Relaxed structures: R-3m PdCoO2(0001) on P63/mmc TaS2(0001)

4 cells of PdCoO2(0001) on 3 of TaS2(0001), with [11-20] along [1-100]; the film is strained by +2.1% and +2.1% in the plane and −0.6% along its normal. The learned potential PET-MAD placed the film on the substrate, for up to three pairs of terminations. DFT then relaxed up to 6 Å on each side of the interface, with the rest of the substrate held and the rest of the film rigid, and the same atoms of each slab alone.

The interface (8 Co, 16 O, 8 Pd, 12 S and 6 Ta atoms), relaxed in r2SCAN+rVV10:
50
Lattice="0 5.7538 0 -4.9829 -2.8769 0 0 0 34.56" pbc="T T F"
S -1.666 -0.953 6.824
S -3.327 1.924 6.824
S -0.005 1.924 6.824
Ta -3.325 0.008 8.383
Ta -0.003 0.008 8.383
Ta -1.664 2.885 8.383
S -1.662 -0.948 9.929
S -3.323 1.929 9.929
S -0.001 1.929 9.929
S -3.314 -1.863 12.881
S -4.934 0.94 12.88
S -1.698 0.939 12.881
Ta -4.975 -2.873 14.348
Ta -1.651 2.883 14.35
Ta -3.316 0.005 14.548
S -1.55 1.02 15.942
S -3.313 3.722 15.943
S -0.094 3.901 15.947
Pd -3.337 0.016 17.96
Pd -1.011 1.344 18.101
Pd -3.325 3.091 18.101
Pd -0.669 4.231 18.098
O -3.327 0.009 20.072
O -0.829 1.45 20.11
O -3.325 2.879 20.11
O -0.841 4.327 20.111
Co -2.5 -1.429 21.033
Co -0.004 0.009 21.042
Co -2.494 1.443 21.032
Co -0.001 2.889 21.033
O -4.156 -1.426 21.968
O -1.668 0.008 21.968
O -4.153 1.445 21.968
O -1.665 2.886 21.972
Pd -4.156 -1.429 23.962
Pd -1.664 0.009 23.962
Pd -4.156 1.447 23.962
Pd -1.664 2.886 23.962
O -4.155 -1.429 25.928
O -1.664 0.009 25.928
O -4.155 1.448 25.928
O -1.664 2.886 25.928
Co -3.326 0.009 26.887
Co -0.834 1.448 26.887
Co -3.326 2.886 26.887
Co -0.834 4.324 26.887
O -2.496 -1.43 27.727
O -0.004 0.009 27.727
O -2.496 1.447 27.727
O -0.004 2.886 27.727

The strained slab of R-3m PdCoO2(0001) alone (8 Co, 16 O and 8 Pd atoms), relaxed in r2SCAN+rVV10:
32
Lattice="0 5.7538 0 -4.9829 -2.8769 0 0 0 23.04" pbc="T T F"
Pd -3.316 0.011 6.693
Pd -0.825 1.449 6.693
Pd -3.316 2.888 6.693
Pd -0.825 4.326 6.693
O -3.322 0.005 8.721
O -0.831 1.443 8.722
O -3.322 2.881 8.722
O -0.831 4.32 8.721
Co -2.492 -1.434 9.654
Co 0 0.005 9.655
Co -2.492 1.443 9.655
Co 0 2.881 9.654
O -4.153 -1.434 10.592
O -1.661 0.004 10.592
O -4.153 1.443 10.592
O -1.661 2.881 10.591
Pd -4.153 -1.435 12.588
Pd -1.661 0.004 12.588
Pd -4.153 1.442 12.588
Pd -1.661 2.88 12.588
O -4.152 -1.434 14.554
O -1.661 0.004 14.554
O -4.152 1.442 14.554
O -1.661 2.881 14.554
Co -3.322 0.004 15.512
Co -0.831 1.442 15.512
Co -3.322 2.881 15.512
Co -0.831 4.319 15.512
O -2.493 -1.435 16.353
O -0.001 0.004 16.353
O -2.493 1.442 16.353
O -0.001 2.881 16.353
